Relaxed surfaces of NiGe2 (Pnnm)

Miller indices refer to the conventional cell with roughly a = 5.5 Å, b = 6.0 Å, c = 2.8 Å. A slab's termination, or an adsorbate's site, needn't be the most stable one. Unless it was free, the lattice is the bulk crystal's, which may come from another functional.

A (010) slab (12 Ge and 6 Ni atoms), relaxed in r2SCAN:
18
Lattice="2.7932 0 0 0 5.6825 0 0 0 29.9061" pbc="T T F"
Ge 1.397 1.706 7.233
Ni 0 5.662 7.828
Ge 1.397 3.87 8.407
Ge 0 1.061 9.928
Ni 1.397 2.855 10.601
Ge 0 4.645 11.34
Ge 1.397 1.829 12.796
Ni 0 0.029 13.503
Ge 1.397 3.916 14.233
Ge 0 1.075 15.673
Ni 1.397 2.87 16.403
Ge 0 4.67 17.11
Ge 1.397 1.804 18.566
Ni 0 0.014 19.305
Ge 1.397 3.902 19.978
Ge 0 1.029 21.499
Ni 1.397 2.821 22.078
Ge 0 4.547 22.673

A (110) slab (16 Ge and 8 Ni atoms), relaxed in r2SCAN:
24
Lattice="2.7932 0 0 0 8.1146 0 0 0 29.7281" pbc="T T F"
Ge 0 6.508 7.454
Ge 1.397 2.317 8.211
Ni 1.397 0.028 8.748
Ni 0 4.186 8.751
Ge 1.397 5.87 9.682
Ge 0 0.709 10.566
Ge 0 3.191 10.991
Ge 1.397 6.213 12.15
Ni 1.397 3.928 12.813
Ni 0 8.003 12.84
Ge 1.397 1.659 13.619
Ge 0 4.62 14.624
Ge 0 7.162 15.104
Ge 1.397 2.009 16.109
Ni 0 3.779 16.888
Ni 1.397 7.854 16.915
Ge 1.397 5.569 17.578
Ge 0 0.477 18.737
Ge 0 2.959 19.162
Ge 1.397 5.912 20.046
Ni 1.397 3.64 20.98
Ni 0 7.596 20.977
Ge 1.397 1.35 21.518
Ge 0 5.275 22.274
